Relaxed structures from a DFT study of gaseous SnCl2(CO); name: carbonyldichlorotin

They can include metastable forms and fragments. An ion may have rearranged or come apart. Learned potentials proposed many of the starting structures.

The neutral form of SnCl2(CO) (1 C, 2 Cl, 1 O and 1 Sn atoms, singlet), relaxed in ωB97X-D3(BJ):
5
pbc="F F F"
Sn 0.735 1.41 -0.438
Cl 2.252 -0.289 0.206
Cl -0.268 0.26 -2.247
C -1.06 -0.266 1.028
O -1.659 -1.116 1.45

The cation of SnCl2(CO) (1 C, 2 Cl, 1 O and 1 Sn atoms, charge +1, doublet), relaxed in ωB97X-D3(BJ):
5
pbc="F F F"
Sn -0.527 -0.416 -1.074
Cl -2.45 -0.057 0.072
Cl 0.5 1.404 -1.952
C 0.922 -0.46 1.019
O 1.555 -0.472 1.935

The anion of SnCl2(CO) (1 C, 2 Cl, 1 O and 1 Sn atoms, charge -1, doublet), relaxed in ωB97X-D3(BJ):
5
pbc="F F F"
Sn 1.327 1.624 -1.01
Cl 1.992 -0.132 0.615
Cl -0.592 0.386 -1.985
C -1.337 -0.382 1.27
O -1.39 -1.497 1.11

The neutral form of SnCl(CO) (1 C, 1 Cl, 1 O and 1 Sn atoms, doublet), relaxed in ωB97X-D3(BJ):
4
pbc="F F F"
Sn -0.664 -0.839 1.242
Cl 1.469 0.167 1.608
C -0.467 0.104 -0.915
O -0.338 0.568 -1.935

The cation of SnCl(CO) (1 C, 1 Cl, 1 O and 1 Sn atoms, charge +1, singlet), relaxed in ωB97X-D3(BJ):
4
pbc="F F F"
Sn -0.837 -1.109 1.11
Cl 0.875 -0.01 2.114
C -0.174 0.266 -1.164
O 0.137 0.853 -2.06

The anion of SnCl(CO) (1 C, 1 Cl, 1 O and 1 Sn atoms, charge -1, singlet), relaxed in ωB97X-D3(BJ):
4
pbc="F F F"
Sn -0.725 -0.783 1.05
Cl 1.578 -0.033 1.701
C -0.466 0.162 -0.851
O -0.386 0.654 -1.901
